Computed properties of AgCuAuI2Br2 (P-4)

This crystal was derived from AgCu2I4 (I-4; itself a constructed crystal) by replacing 50% of the Cu by Au in an ordered pattern, then making a 2 + 2 superlattice of I and Br (010) planes ({001} on the underlying tetragonal axes).

Structure relaxed by r2SCAN in the program VASP. Relaxed separately: PBEsol (VASP) and the machine-learned potential MACE-MPA-0.

Computing times, on virtual CPUs of a shared AMD EPYC server
Method | k-points | One run
r2SCAN (VASP) | 5×5×3 | not given
r2SCAN (GPAW) | 5×5×3 | 4.5 min on 8 CPUs
PBEsol (VASP) | 5×5×3 | not given
MACE-MPA-0 | n/a | under 1 s on 1 CPU
PBEsol+DMFT (w2dynamics) | 6×6×4 | not given
One run is the wall time to compute the 14-atom cell from scratch, at fixed geometry with those k-points, plus any analysis of its bands, orbitals and charges, which differs between methods. DMFT's k-points and times are for primitive cells, which can have fewer atoms, and one run covers its bands and all the iterations of its loop.

The formation energy's elemental references include the Br2 molecule and the I2 molecule. The density of states is a broadened average over interpolated bands, and can be 20% or more from the value at the Fermi level itself.

The crystal is tetragonal (P-4). Its primitive cell in POSCAR format:
AgCuAuI2Br2
1.0
0.0035 -6.1714 0
-6.1714 -0.0035 0
0 0 -11.2386
Cu Au Ag Br I
2 2 2 4 4
Direct
0.5 0.5 0
0 0 0.5
0 0.5 0.7751
0.5 0 0.2249
0.5 0.5 0.5
0 0 0
0.2275 0.7646 0.6159
0.7646 0.7725 0.3841
0.7725 0.2354 0.6159
0.2354 0.2275 0.3841
0.7653 0.3 0.1406
0.3 0.2347 0.8594
0.2347 0.7 0.1406
0.7 0.7653 0.8594

Property | r2SCAN | PBEsol | MACE-MPA-0
Formation energy (eV/atom) | −0.334 | −0.277 | −0.321
Volume per atom (Å³) | 30.57 | 29.15 | 33.03
Bulk modulus (GPa) | n/a | n/a | 11
Density of states within 0.4 eV of E_F (states/eV per atom) | 0.81 | 0.72 | n/a

It has no band gap in r2SCAN. The tight-binding model GFN1-xTB disagrees on the density of states within 0.4 eV of E_F, giving 1.43 states/eV per atom. The hybrid HSE06 in the program VASP has no result, as it failed a test of convergence. Dynamical mean-field theory (PBEsol+DMFT in w2dynamics; U = 9.4 eV and J = 0.98 eV on Cu d; a static U of 3 eV on Br p and 3 eV on I p) describes the paramagnet at 600 K. Such results depend on U and J, and some true Mott insulators stay metals. The paramagnet is a Fermi liquid. It has a mass enhancement of 1.0 and no large unscreened d moment.

At 0 K, MACE-MPA-0 finds no imaginary vibration in a supercell of 56 atoms.